Relaxed structures from a DFT study of these cases:
- Ta in place of one Ti atom 1.3 Å below the Al-terminated γ-TiAl(110) surface; indices of the four-atom cell
- Ta in place of one Ti atom 4.2 Å below the Al-terminated γ-TiAl(110) surface; indices of the four-atom cell

They can include metastable forms, forms that only their symmetry keeps from distorting, and reference structures, such as a clean host or a free molecule. Many lattices were held, and may come from another functional. Learned potentials proposed many of the starting structures, and made any amorphous part.

A slab (30 Al, 1 Ta and 23 Ti atoms), relaxed in rev-vdW-DF2 with the first 18 atoms held:
54
Lattice="8.5959 0 0 -2.7507 7.9604 0 0 0 24.7" pbc="T T F"
Al 4.298 0 5.5
Al -0.459 1.327 5.5
Al 3.381 2.654 5.5
Al -1.375 3.98 5.5
Al 2.464 5.307 5.5
Al -2.292 6.634 5.5
Ti 1.92 0.663 6.904
Ti 5.759 1.99 6.904
Ti 1.003 3.317 6.904
Ti 4.842 4.644 6.904
Ti 0.086 5.97 6.904
Ti 3.925 7.297 6.904
Al 4.298 0 8.307
Al -0.459 1.327 8.307
Al 3.381 2.654 8.307
Al -1.375 3.98 8.307
Al 2.464 5.307 8.307
Al -2.292 6.634 8.307
Ti 1.92 0.664 9.731
Ti 5.757 1.989 9.727
Ti 1.003 3.317 9.729
Ti 4.845 4.645 9.727
Ti 0.086 5.97 9.731
Ti 3.926 7.297 9.731
Al 8.136 1.327 11.116
Al 3.381 2.656 11.114
Al -1.375 3.979 11.114
Al 2.466 5.307 11.116
Al -2.292 6.636 11.118
Al 1.547 7.959 11.118
Ti 1.922 0.665 12.507
Ti 5.752 1.989 12.502
Ti 1.003 3.318 12.504
Ti 4.849 4.647 12.502
Ti 0.084 5.971 12.507
Ti 3.925 7.298 12.511
Al 4.299 0.003 13.929
Al 8.134 1.325 13.919
Al 3.386 2.654 13.92
Al 7.215 3.983 13.92
Al 2.467 5.313 13.919
Al 6.302 6.635 13.929
Ti 1.916 0.659 15.347
Ti 5.778 2 15.345
Ta 1.002 3.319 15.33
Ti 4.824 4.638 15.345
Ti 0.089 5.979 15.347
Ti 3.925 7.299 15.356
Al 4.295 0.006 16.657
Al 8.136 1.326 16.662
Al 3.384 2.65 16.654
Al -1.379 3.988 16.654
Al 2.465 5.311 16.662
Al -2.289 6.632 16.657

A slab (30 Al, 1 Ta and 23 Ti atoms), relaxed in rev-vdW-DF2 with the first 18 atoms held:
54
Lattice="8.5959 0 0 -2.7507 7.9604 0 0 0 24.7" pbc="T T F"
Al 4.298 0 5.5
Al -0.459 1.327 5.5
Al 3.381 2.654 5.5
Al -1.375 3.98 5.5
Al 2.464 5.307 5.5
Al -2.292 6.634 5.5
Ti 1.92 0.663 6.904
Ti 5.759 1.99 6.904
Ti 1.003 3.317 6.904
Ti 4.842 4.644 6.904
Ti 0.086 5.97 6.904
Ti 3.925 7.297 6.904
Al 4.298 0 8.307
Al -0.459 1.327 8.307
Al 3.381 2.654 8.307
Al -1.375 3.98 8.307
Al 2.464 5.307 8.307
Al -2.292 6.634 8.307
Ti 1.915 0.663 9.727
Ti 5.759 1.991 9.733
Ti 1.006 3.318 9.727
Ti 4.84 4.642 9.728
Ti 0.085 5.971 9.728
Ti 3.926 7.3 9.728
Al -0.453 1.329 11.112
Al 3.372 2.656 11.113
Al -1.373 3.987 11.11
Al 2.462 5.308 11.116
Al -2.293 6.637 11.115
Al 1.541 7.958 11.11
Ti 1.928 0.669 12.505
Ta 5.758 1.993 12.513
Ti 0.99 3.316 12.505
Ti 4.844 4.643 12.502
Ti 0.084 5.973 12.503
Ti 3.921 7.303 12.502
Al -0.453 1.329 13.924
Al 3.372 2.658 13.924
Al -1.373 3.988 13.925
Al 2.461 5.309 13.915
Al -2.293 6.639 13.915
Al 1.54 7.959 13.925
Ti 1.914 0.668 15.348
Ti 5.757 1.995 15.345
Ti 1.003 3.324 15.348
Ti 4.839 4.651 15.339
Ti 0.083 5.975 15.341
Ti 3.924 7.301 15.34
Al 4.294 0.005 16.657
Al -0.461 1.334 16.659
Al 3.378 2.659 16.658
Al -1.377 3.987 16.657
Al 2.464 5.316 16.654
Al 6.298 6.638 16.655
